Relaxed structures from a DFT study of interstitial O near the interface of SiO2 on Si3N4

They can include metastable forms and reference structures, such as a clean host or a free molecule. Learned potentials proposed many of the starting structures, and made any amorphous part.

A periodic cell (H11N81O76Si97, charge +1, net moment 1 μB), relaxed in r2SCAN:
265
Lattice="11.3 0 0 0 11.3 0 0.0291 0.0511 25.4063" pbc="T T T"
O 6.324 10.125 0.12
Si 6.889 8.605 0.229
N 1.818 6.465 0.319
Si 3.226 9.722 0.284
O 10.518 10.573 0.304
O 8.997 5.898 0.379
N 10.737 7.854 0.419
Si 9.663 2.235 0.654
O 4.997 5.928 0.794
N 4.204 8.359 0.804
O 11.099 2.949 0.93
N 1.687 9.259 0.855
Si 1.167 2.009 1.04
Si 6.122 4.798 1.065
N 3.79 11.138 1.063
N 8.319 3.071 1.232
Si 3.491 3.82 1.298
Si 5.52 10.898 1.251
Si 10.036 6.605 1.392
N 6.273 1.03 1.573
O 2.568 2.532 1.659
N 5.1 3.507 1.706
N 9.288 0.857 1.83
N 6.654 7.956 1.832
Si 1.561 6.132 1.939
Si 10.644 11.106 1.858
Si 7.785 1.572 2.022
N 11.235 5.509 1.982
N 0.681 0.881 2.208
N 2.741 4.957 2.317
N 7.127 5.261 2.416
Si 5.049 8.408 2.361
Si 1.328 9.182 2.552
Si 5.533 2.145 2.691
Si 8.054 3.863 2.731
N 11.002 9.762 2.85
N 5.225 10.048 2.78
Si 7.425 6.899 2.925
N 9.176 7.068 2.921
H 10.291 9.041 2.921
Si 3.774 11.013 2.854
N 1.511 7.536 3.059
N 7.102 2.527 3.367
Si 11.008 4.619 3.423
H 3.709 6.833 3.468
N 2.401 10.18 3.482
N 4.322 1.257 3.6
N 0.895 3.428 3.733
N 9.495 3.873 3.686
N 4.461 7.47 3.693
Si 0.722 1.694 3.817
Si 2.41 4.236 3.828
H 9.702 1.518 3.893
N 10.489 1.302 4.484
N 11.207 5.986 4.637
Si 9.72 6.734 4.553
N 6.9 7.232 4.603
N 2.456 5.658 4.719
Si 1.393 6.916 4.706
N 1.974 1.136 4.884
N 3.462 3.512 4.966
Si 3.545 1.851 5.074
H 7.432 2.378 5.146
Si 1.928 10.704 5.073
Si 5.283 7.163 5.168
N 8.57 5.511 5.281
Si 9.07 3.885 5.382
N 0.386 10.387 5.695
Si 10.343 0.282 5.794
N 8.069 2.638 5.913
N 9.311 7.771 5.875
Si 3.331 4.959 5.95
N 4.88 5.656 6.039
Si 7.845 6.833 5.999
H 5.639 10.709 6.063
N 1.892 7.682 6.199
N 3.117 10.124 6.195
H 10.95 4.871 6.277
N 8.975 10.661 6.282
N 5.127 8.273 6.532
N 4.222 1.504 6.626
N 10.23 4.219 6.589
Si 3.401 8.508 6.771
Si 4.431 11.092 6.792
Si 9.36 9.081 6.929
N 10.804 0.836 7.319
N 2.298 5.121 7.364
Si 5.803 5.243 7.448
N 7.022 6.534 7.44
Si 0.441 10.64 7.403
Si 7.443 2.457 7.498
N 6.053 3.52 7.582
Si 1.869 6.764 7.722
Si 8.016 10.883 7.741
N 6.818 0.83 7.841
N 7.743 9.142 7.757
Si 6.359 8.133 7.882
N 10.82 9.291 7.967
Si 4.658 2.516 8.058
Si 10.226 3.795 8.249
N 1.68 0.216 8.257
N 0.542 3.157 8.276
N 3.228 7.641 8.286
Si 0.53 1.476 8.472
N 8.892 2.729 8.47
N 4.384 10.708 8.483
Si 1.959 4.027 8.635
N 3.196 2.951 8.863
N 4.914 5.49 8.873
N 0.62 6.937 8.918
Si 5.685 0.359 9.172
N 8.862 11.196 9.207
Si 0.318 8.593 9.299
Si 2.817 10.787 9.312
Si 4.327 6.983 9.452
N 5.642 8.119 9.484
Si 9.322 1.512 9.608
N 5.142 1.867 9.623
H 5.286 4.925 9.631
N 10.207 4.887 9.553
N 1.815 9.467 9.836
N 11.004 1.291 9.999
H 9.322 5 10.028
N 1.712 4.813 10.155
Si 0.258 5.746 10.185
N 6.448 10.65 10.285
Si 3.541 2.185 10.425
O 3.205 0.496 10.556
Si 8.011 11.197 10.694
N 10.955 8.751 10.872
Si 5.859 9.145 10.856
N 8.337 1.619 10.985
N 3.85 6.496 11.034
H 8.826 7.154 10.966
N 1.77 2.1 11.189
Si 2.937 5.008 11.351
Si 1.216 9.303 11.441
Si 0.381 1.048 11.545
N 3.764 3.488 11.689
Si 9.992 7.615 11.736
N 11.163 6.296 11.794
O 7.034 8.77 11.943
N 4.457 9.182 11.911
N 0.947 10.818 12.202
Si 3.753 7.65 12.319
N 8.636 10.82 12.268
N 2.032 8.07 12.407
Si 8.903 1.244 12.541
N 10.558 1.701 12.7
O 2.209 5.438 12.754
Si 1.139 6.653 12.909
O 5.63 4.734 12.966
Si 7.385 9.966 13.033
N 6.031 11.088 13.055
Si 4.513 3.568 13.286
N 9.603 8.211 13.293
Si 4.56 10.257 13.323
H 10.196 8.999 13.539
O 3.206 11.134 13.544
O 7.906 1.71 13.734
O 5.29 2.233 13.693
N 4.641 7.054 13.751
Si 1.627 10.821 13.785
Si 6.012 5.982 13.925
O 7.458 6.771 13.873
Si 6.402 1.15 14.029
Si 11.304 1.986 14.196
O 1.122 3.143 14.191
O 0.774 6.911 14.477
Si 8.411 7.959 14.506
O 0.809 0.632 14.589
O 3.536 3.815 14.608
O 1.361 9.484 14.634
N 7.538 9.447 14.668
N 4.81 9.553 14.902
Si 4.464 7.927 15.237
O 10.201 2.307 15.297
O 6.199 5.199 15.341
Si 2.195 3.326 15.415
Si 1.445 8.072 15.417
O 6.33 0.513 15.528
Si 6.245 10.169 15.667
O 2.969 7.682 15.766
O 9.131 7.761 15.935
O 2.386 1.884 16.202
O 5.549 7.413 16.352
O 1.475 4.365 16.482
Si 6.292 6.005 16.736
O 10.44 5.758 16.841
Si 10.217 2.019 16.882
O 0.761 8.263 16.859
O 8.73 1.533 17.198
Si 9.278 6.809 17.234
Si 1.677 0.905 17.348
O 0.069 0.963 17.256
O 6.132 9.931 17.276
Si 0.174 4.672 17.448
O 7.778 6.176 17.36
O 1.958 10.579 17.445
O 10.577 3.355 17.687
O 5.442 5.137 17.758
Si 1.196 9.266 18.076
O 4.677 2.778 18.343
Si 7.941 1.781 18.574
O 7.26 3.252 18.595
O 9.668 7.54 18.642
Si 5.81 10.754 18.645
O 6.803 0.694 18.736
O 2.252 1.582 18.704
Si 5.78 3.904 18.731
O 11.086 9.741 18.728
O 4.351 0.144 18.77
O 0.584 5.176 18.915
Si 3.816 1.64 19.113
O 2.069 8.395 19.165
Si 9.976 8.872 19.532
O 9.025 1.498 19.731
O 8.556 9.598 19.777
O 6.019 9.829 19.965
O 5.707 4.599 20.182
O 3.831 6.571 20.195
Si 0.729 4.998 20.513
Si 2.498 7.481 20.459
O 3.916 2.126 20.65
O 1.819 3.816 20.714
Si 7.368 9.842 20.869
O 1.321 6.455 20.962
O 10.615 8.757 21.035
Si 4.821 5.613 21.075
Si 8.951 0.992 21.264
O 10.645 4.561 21.303
Si 3.12 3.25 21.491
O 7.655 11.32 21.525
O 10.232 0.073 21.623
O 2.888 8.481 21.688
O 3.96 4.558 21.969
O 5.794 6.523 21.971
O 7.289 8.698 22.018
O 8.943 2.413 22.052
Si 10.84 9.964 22.123
O 1.116 10.276 22.372
Si 10.039 3.547 22.458
O 2.66 2.447 22.795
Si 6.822 7.384 22.861
Si 2.193 9.211 22.938
O 11.279 2.66 22.98
O 8.105 6.468 23.271
O 10.129 9.442 23.48
Si 1.402 2.915 23.657
O 9.353 4.311 23.725
O 1.444 4.598 23.742
O 1.284 8.139 23.765
O 3.688 6.538 23.983
O 3.234 9.814 24.043
Si 8.34 5.352 24.433
N 6.129 7.762 24.39
Si 2.55 5.489 24.545
H 9.591 1.758 24.705
O 1.501 1.856 24.889
O 6.921 4.764 25.012
Si 4.709 7.158 25.116
Si 9.973 9.251 25.065
O 3.374 4.229 25.158
Si 1.091 7.98 25.354
O 8.463 8.863 25.365

A periodic cell (H11N81O76Si97, charge +1, net moment 1 μB), relaxed in r2SCAN:
265
Lattice="11.3 0 0 0 11.3 0 0.0291 0.0511 25.4063" pbc="T T T"
O 6.312 10.131 0.132
Si 6.881 8.612 0.234
N 1.806 6.465 0.319
Si 3.217 9.722 0.292
O 10.51 10.58 0.312
O 8.989 5.897 0.377
N 10.727 7.859 0.421
Si 9.646 2.234 0.662
O 4.994 5.928 0.794
N 4.194 8.359 0.811
O 11.083 2.947 0.935
N 1.676 9.261 0.859
Si 1.153 2.012 1.044
Si 6.116 4.795 1.064
N 3.777 11.138 1.078
N 8.303 3.069 1.244
Si 3.481 3.818 1.301
Si 5.507 10.898 1.266
Si 10.025 6.607 1.392
N 6.26 1.029 1.594
O 2.556 2.532 1.664
N 5.09 3.506 1.712
N 9.273 0.857 1.841
N 6.645 7.959 1.836
Si 1.548 6.13 1.938
Si 10.632 11.109 1.867
Si 7.771 1.572 2.039
N 11.222 5.508 1.984
N 0.666 0.887 2.218
N 2.73 4.956 2.318
N 7.117 5.261 2.418
Si 5.039 8.406 2.366
Si 1.314 9.183 2.555
Si 5.519 2.147 2.705
Si 8.041 3.864 2.742
N 5.21 10.045 2.794
Si 7.414 6.898 2.924
N 9.164 7.068 2.921
H 10.277 9.043 2.922
N 10.989 9.763 2.856
Si 3.759 11.011 2.869
N 1.498 7.535 3.054
N 7.088 2.531 3.383
Si 10.993 4.622 3.429
H 3.695 6.827 3.464
N 2.382 10.181 3.492
N 4.308 1.257 3.619
N 0.884 3.433 3.739
N 9.482 3.874 3.698
N 4.448 7.461 3.693
Si 0.706 1.701 3.825
Si 2.399 4.239 3.831
H 9.686 1.517 3.901
N 10.473 1.317 4.498
N 11.194 5.99 4.64
Si 9.707 6.739 4.553
N 6.884 7.224 4.601
N 2.454 5.667 4.714
Si 1.38 6.917 4.699
N 1.953 1.137 4.896
N 3.442 3.512 4.979
Si 3.522 1.85 5.089
Si 1.902 10.705 5.081
H 7.401 2.399 5.173
Si 5.27 7.149 5.168
N 8.566 5.516 5.289
Si 9.059 3.888 5.398
N 0.36 10.391 5.706
Si 10.328 0.302 5.812
N 8.04 2.656 5.939
N 9.282 7.79 5.857
Si 3.318 4.966 5.952
N 4.879 5.638 6.045
Si 7.831 6.834 5.997
H 5.622 10.711 6.135
N 1.865 7.699 6.185
N 3.101 10.127 6.197
H 10.946 4.869 6.282
N 8.946 10.697 6.293
N 5.105 8.264 6.527
N 10.229 4.216 6.598
N 4.184 1.502 6.659
Si 3.38 8.506 6.755
Si 4.393 11.087 6.831
Si 9.319 9.1 6.91
N 10.81 0.844 7.336
N 2.267 5.157 7.342
N 7.011 6.54 7.441
Si 0.405 10.627 7.418
Si 7.44 2.461 7.536
Si 5.792 5.247 7.469
N 6.047 3.516 7.652
Si 1.83 6.784 7.709
N 7.711 9.157 7.746
Si 7.989 10.896 7.762
N 6.779 0.844 7.9
Si 6.341 8.136 7.878
N 10.767 9.278 7.952
Si 4.644 2.512 8.065
N 1.667 0.176 8.274
N 0.571 3.159 8.26
Si 10.235 3.78 8.253
N 3.196 7.657 8.276
Si 0.56 1.477 8.485
N 8.906 2.711 8.475
N 4.337 10.679 8.525
Si 1.95 4.084 8.624
N 3.254 3.104 8.86
N 4.901 5.529 8.88
N 0.555 6.891 8.884
Si 5.641 0.322 9.213
N 8.869 11.188 9.205
Si 0.224 8.534 9.279
Si 2.741 10.653 9.307
Si 4.303 7.019 9.447
N 5.629 8.138 9.481
Si 9.367 1.493 9.608
N 10.185 4.856 9.575
N 5.021 1.798 9.672
H 5.263 4.975 9.65
N 1.717 9.359 9.796
N 11.043 1.337 10.003
H 9.343 4.812 10.132
N 1.696 4.825 10.166
Si 0.225 5.729 10.2
N 6.458 10.642 10.299
Si 3.583 2.43 10.442
Si 8.026 11.203 10.695
O 3.04 0.129 10.755
N 10.88 8.687 10.857
Si 5.872 9.136 10.872
N 2.263 1.383 10.961
N 8.38 1.618 10.985
N 3.828 6.551 11.029
H 8.765 7.063 11.051
Si 2.918 5.087 11.354
Si 1.155 9.234 11.424
Si 0.545 0.971 11.459
N 3.768 3.619 11.685
N 11.145 6.268 11.821
Si 9.946 7.565 11.765
N 4.471 9.183 11.921
O 7.053 8.769 11.953
N 0.897 10.718 12.212
Si 3.742 7.673 12.335
N 8.678 10.809 12.253
N 2.007 8.057 12.411
Si 9.009 1.23 12.517
N 10.695 1.68 12.632
O 2.205 5.454 12.774
Si 1.119 6.649 12.936
O 5.674 4.785 12.961
Si 7.417 9.98 13.028
N 6.059 11.1 13.038
Si 4.553 3.62 13.267
N 9.616 8.205 13.318
Si 4.582 10.273 13.318
H 10.209 9.006 13.517
O 3.209 11.112 13.533
O 5.359 2.275 13.59
O 7.985 1.695 13.701
N 4.638 7.077 13.765
Si 1.634 10.772 13.766
Si 6.023 6.019 13.944
O 7.464 6.811 13.922
Si 6.456 1.182 13.978
Si 0.08 1.961 14.155
O 1.186 3.13 14.17
O 0.787 6.898 14.511
Si 8.429 7.996 14.54
O 0.865 0.611 14.58
O 3.59 3.817 14.604
O 1.378 9.462 14.653
N 7.569 9.491 14.672
N 4.839 9.578 14.901
O 10.248 2.275 15.237
Si 4.483 7.957 15.253
Si 2.24 3.33 15.405
O 6.193 5.218 15.353
Si 1.463 8.061 15.445
O 6.347 0.566 15.489
Si 6.269 10.222 15.651
O 2.994 7.697 15.796
O 9.149 7.81 15.97
O 2.421 1.893 16.202
O 5.577 7.44 16.36
O 1.509 4.379 16.457
Si 6.311 6.027 16.745
Si 10.241 2.023 16.829
O 10.472 5.787 16.831
O 0.777 8.261 16.884
O 0.09 0.975 17.238
O 8.751 1.558 17.169
Si 9.305 6.825 17.243
Si 1.698 0.914 17.34
O 6.16 9.98 17.258
Si 0.201 4.684 17.418
O 7.806 6.182 17.352
O 1.974 10.588 17.454
O 10.593 3.371 17.617
O 5.468 5.168 17.781
Si 1.212 9.278 18.089
O 4.696 2.804 18.35
Si 7.972 1.804 18.554
O 7.286 3.274 18.59
Si 5.832 10.786 18.633
O 6.829 0.723 18.729
O 2.267 1.599 18.698
Si 5.805 3.923 18.739
O 9.692 7.535 18.662
O 11.1 9.749 18.74
O 4.373 0.171 18.76
O 0.6 5.156 18.899
Si 3.83 1.662 19.109
O 2.088 8.411 19.178
Si 9.992 8.875 19.542
O 9.055 1.507 19.712
O 8.568 9.596 19.78
O 6.034 9.849 19.947
O 5.726 4.603 20.198
O 3.837 6.57 20.2
Si 0.735 4.997 20.5
Si 2.506 7.483 20.463
O 3.923 2.134 20.652
O 1.824 3.818 20.718
O 1.321 6.457 20.947
Si 7.375 9.852 20.862
O 10.625 8.763 21.047
Si 4.827 5.614 21.082
Si 8.965 1.002 21.245
O 10.65 4.565 21.292
Si 3.124 3.252 21.496
O 7.667 11.333 21.509
O 10.242 0.083 21.62
O 2.889 8.476 21.701
O 8.944 2.423 22.034
O 3.965 4.559 21.974
O 5.791 6.533 21.979
O 7.281 8.713 22.017
Si 10.845 9.976 22.129
Si 10.038 3.556 22.448
O 1.121 10.284 22.381
O 2.658 2.449 22.798
Si 6.817 7.399 22.864
Si 2.192 9.213 22.945
O 11.273 2.667 22.98
O 8.1 6.483 23.275
O 10.127 9.458 23.485
Si 1.397 2.918 23.656
O 9.345 4.32 23.712
O 1.441 4.601 23.741
O 1.277 8.144 23.769
O 3.682 6.541 23.987
O 3.232 9.815 24.053
Si 8.333 5.358 24.429
N 6.121 7.772 24.393
Si 2.544 5.491 24.547
H 9.569 1.761 24.711
O 1.491 1.862 24.893
O 6.916 4.763 25.01
Si 4.704 7.162 25.119
Si 9.966 9.26 25.068
O 3.367 4.23 25.162
Si 1.081 7.982 25.357
O 8.455 8.875 25.368

A periodic cell (H11N81O76Si97), relaxed in r2SCAN:
265
Lattice="11.3 0 0 0 11.3 0 0.0291 0.0511 25.4063" pbc="T T T"
O 6.268 10.139 0.106
Si 6.831 8.617 0.211
O 8.961 5.88 0.345
N 1.751 6.455 0.316
Si 3.178 9.719 0.282
O 10.447 10.593 0.3
N 10.681 7.853 0.4
Si 9.59 2.242 0.689
O 4.961 5.905 0.755
N 4.145 8.352 0.787
N 1.631 9.258 0.838
O 11.039 2.949 0.92
Si 6.084 4.774 1.049
Si 1.103 2.013 1.055
N 3.739 11.142 1.053
Si 5.473 10.909 1.249
N 8.258 3.083 1.279
Si 3.434 3.816 1.304
Si 9.965 6.605 1.383
N 6.226 1.034 1.599
O 2.511 2.527 1.666
N 5.042 3.495 1.698
N 6.579 7.954 1.793
N 9.223 0.862 1.855
Si 1.488 6.122 1.94
Si 10.572 11.114 1.864
N 11.164 5.507 1.988
Si 7.73 1.586 2.073
N 0.604 0.892 2.226
N 2.678 4.956 2.309
Si 4.987 8.411 2.348
N 7.064 5.258 2.396
Si 1.261 9.176 2.536
Si 5.471 2.149 2.709
Si 7.998 3.882 2.791
N 10.94 9.753 2.814
N 5.173 10.052 2.765
Si 3.721 11.012 2.847
Si 7.33 6.899 2.904
N 9.087 7.086 2.857
H 10.224 9.047 2.947
N 1.445 7.532 3.058
N 7.026 2.54 3.402
Si 10.933 4.622 3.444
H 3.432 7.078 3.445
N 2.348 10.171 3.454
N 4.256 1.252 3.614
N 0.836 3.434 3.725
N 9.454 3.838 3.722
N 4.324 7.492 3.651
Si 0.653 1.711 3.835
Si 2.344 4.241 3.821
H 9.627 1.653 4.227
Si 9.587 6.731 4.5
N 6.71 7.299 4.516
N 10.489 1.314 4.62
N 11.1 6.022 4.634
N 2.363 5.653 4.721
Si 1.296 6.912 4.72
N 1.898 1.108 4.883
N 3.386 3.504 4.96
Si 1.857 10.675 5.041
Si 3.459 1.844 5.082
N 8.419 5.538 5.127
Si 5.138 7.18 5.127
H 7.366 2.483 5.172
Si 9.015 4.003 5.45
N 0.306 10.193 5.581
N 9.079 7.859 5.685
Si 10.452 0.25 5.898
N 8.014 2.718 5.936
Si 3.251 4.952 5.947
Si 7.683 6.826 5.853
N 4.8 5.645 6.035
H 5.591 10.751 6.037
N 1.838 7.666 6.217
N 3.041 10.165 6.185
H 10.842 4.971 6.371
N 8.977 10.803 6.363
N 4.986 8.285 6.506
N 10.184 4.249 6.644
N 4.116 1.511 6.663
Si 3.29 8.53 6.819
Si 9.086 9.088 6.801
Si 4.373 11.095 6.765
N 2.212 5.108 7.345
Si 0.341 10.131 7.301
N 11.292 0.521 7.404
Si 5.753 5.258 7.437
N 6.937 6.579 7.357
Si 7.425 2.47 7.515
N 7.532 9.246 7.633
N 6.027 3.515 7.656
Si 1.839 6.733 7.733
Si 6.233 8.157 7.818
Si 7.955 10.936 7.775
N 6.733 0.861 7.888
N 10.422 9.037 7.854
Si 4.626 2.512 8.071
Si 10.273 3.728 8.237
N 0.58 3.063 8.327
N 3.199 7.593 8.331
N 8.937 2.631 8.432
N 1.45 9.597 8.422
N 4.314 10.638 8.449
Si 1.929 4.035 8.642
Si 0.608 1.409 8.682
N 3.324 3.209 8.899
N 4.941 5.521 8.895
N 0.568 6.875 8.897
Si 0.174 8.524 9.078
Si 5.6 0.286 9.174
Si 2.704 10.499 9.166
N 8.802 11.196 9.237
N 2.029 0.761 9.41
Si 4.318 6.976 9.483
N 5.617 8.13 9.483
N 10.223 4.779 9.608
H 5.277 4.909 9.627
Si 9.302 1.501 9.658
N 4.957 1.728 9.669
H 9.305 4.98 9.982
N 10.924 1.278 10.085
N 1.702 4.824 10.182
Si 0.236 5.717 10.196
N 6.399 10.646 10.315
Si 3.549 2.41 10.432
O 2.712 9.714 10.566
H 9.043 7.453 10.749
N 11.257 8.843 10.745
Si 7.958 11.232 10.718
N 2.161 1.428 10.753
Si 5.917 9.099 10.876
N 8.303 1.656 11.024
N 3.874 6.484 11.083
Si 2.913 5.037 11.381
Si 0.526 0.971 11.485
Si 1.448 9.317 11.512
Si 10.164 7.791 11.642
N 3.742 3.545 11.746
N 11.195 6.385 11.782
O 7.185 8.781 11.883
N 4.652 9.062 12.068
N 8.7 10.842 12.247
N 0.935 10.752 12.293
Si 3.843 7.592 12.401
Si 9.006 1.258 12.529
N 2.124 8.049 12.502
N 10.698 1.692 12.68
O 2.185 5.428 12.795
Si 1.155 6.67 12.944
O 5.732 4.712 12.983
Si 7.476 9.961 13.015
N 6.11 11.064 13.082
N 9.717 8.309 13.226
Si 4.583 3.572 13.291
Si 4.657 10.202 13.377
H 10.226 9.152 13.48
O 3.277 11.059 13.537
O 5.371 2.223 13.661
O 8.01 1.691 13.752
O 7.565 6.771 13.812
N 4.714 6.978 13.834
Si 1.688 10.795 13.826
Si 6.128 5.961 13.934
Si 6.493 1.145 14.023
Si 0.107 1.972 14.185
O 1.238 3.12 14.191
Si 8.526 7.959 14.442
O 0.795 6.915 14.519
O 0.912 0.634 14.634
O 3.64 3.81 14.643
N 7.631 9.429 14.65
O 1.432 9.485 14.715
N 4.894 9.52 14.961
O 10.299 2.317 15.284
Si 4.536 7.89 15.293
Si 2.289 3.314 15.429
O 6.374 5.202 15.352
O 6.413 0.503 15.527
Si 1.501 8.057 15.455
Si 6.343 10.155 15.665
O 3.027 7.659 15.8
O 9.234 7.714 15.871
O 2.476 1.879 16.231
O 5.614 7.382 16.412
O 1.554 4.351 16.49
O 10.522 5.745 16.833
Si 6.395 5.99 16.756
Si 10.286 2.021 16.866
O 0.812 8.243 16.899
O 8.791 1.55 17.176
Si 9.37 6.808 17.207
O 0.128 0.96 17.256
O 6.243 9.921 17.278
Si 1.736 0.895 17.354
Si 0.249 4.66 17.449
O 7.871 6.189 17.387
O 2.01 10.569 17.466
O 10.645 3.348 17.686
O 5.536 5.097 17.747
Si 1.237 9.265 18.1
O 4.731 2.764 18.375
Si 8.008 1.771 18.562
O 7.325 3.239 18.625
O 9.751 7.554 18.608
Si 5.872 10.749 18.63
O 6.861 0.693 18.723
O 2.3 1.566 18.721
Si 5.842 3.885 18.75
O 11.129 9.759 18.745
O 4.411 0.138 18.753
O 0.642 5.167 18.918
Si 3.863 1.622 19.13
O 2.095 8.391 19.195
Si 10.017 8.872 19.528
O 9.093 1.459 19.708
O 8.582 9.571 19.769
O 6.051 9.823 19.952
O 5.742 4.594 20.191
O 3.826 6.531 20.187
Si 0.751 4.977 20.519
Si 2.51 7.457 20.476
O 3.936 2.094 20.674
O 1.835 3.791 20.721
Si 7.394 9.825 20.862
O 1.329 6.437 20.98
O 10.632 8.741 21.037
Si 4.825 5.589 21.075
Si 8.981 0.976 21.247
O 10.653 4.542 21.284
Si 3.128 3.218 21.509
O 7.683 11.308 21.504
O 10.256 0.062 21.62
O 2.906 8.45 21.706
O 8.94 2.405 22.015
O 3.981 4.523 21.968
O 5.77 6.533 21.958
O 7.292 8.689 22.012
Si 10.85 9.949 22.128
Si 10.031 3.538 22.443
O 1.128 10.258 22.354
O 2.646 2.431 22.812
Si 6.794 7.385 22.861
Si 2.189 9.189 22.941
O 11.263 2.645 22.97
O 8.065 6.454 23.259
O 10.123 9.445 23.477
Si 1.379 2.906 23.666
O 9.319 4.304 23.687
O 1.411 4.592 23.718
O 1.26 8.127 23.754
O 3.636 6.528 23.977
O 3.212 9.815 24.04
Si 8.3 5.331 24.416
N 6.075 7.773 24.367
Si 2.497 5.486 24.55
H 9.495 1.781 24.733
O 1.456 1.855 24.902
O 6.883 4.731 24.987
Si 4.665 7.153 25.105
Si 9.925 9.26 25.064
O 3.308 4.217 25.16
Si 1.036 7.974 25.344
O 8.404 8.872 25.318
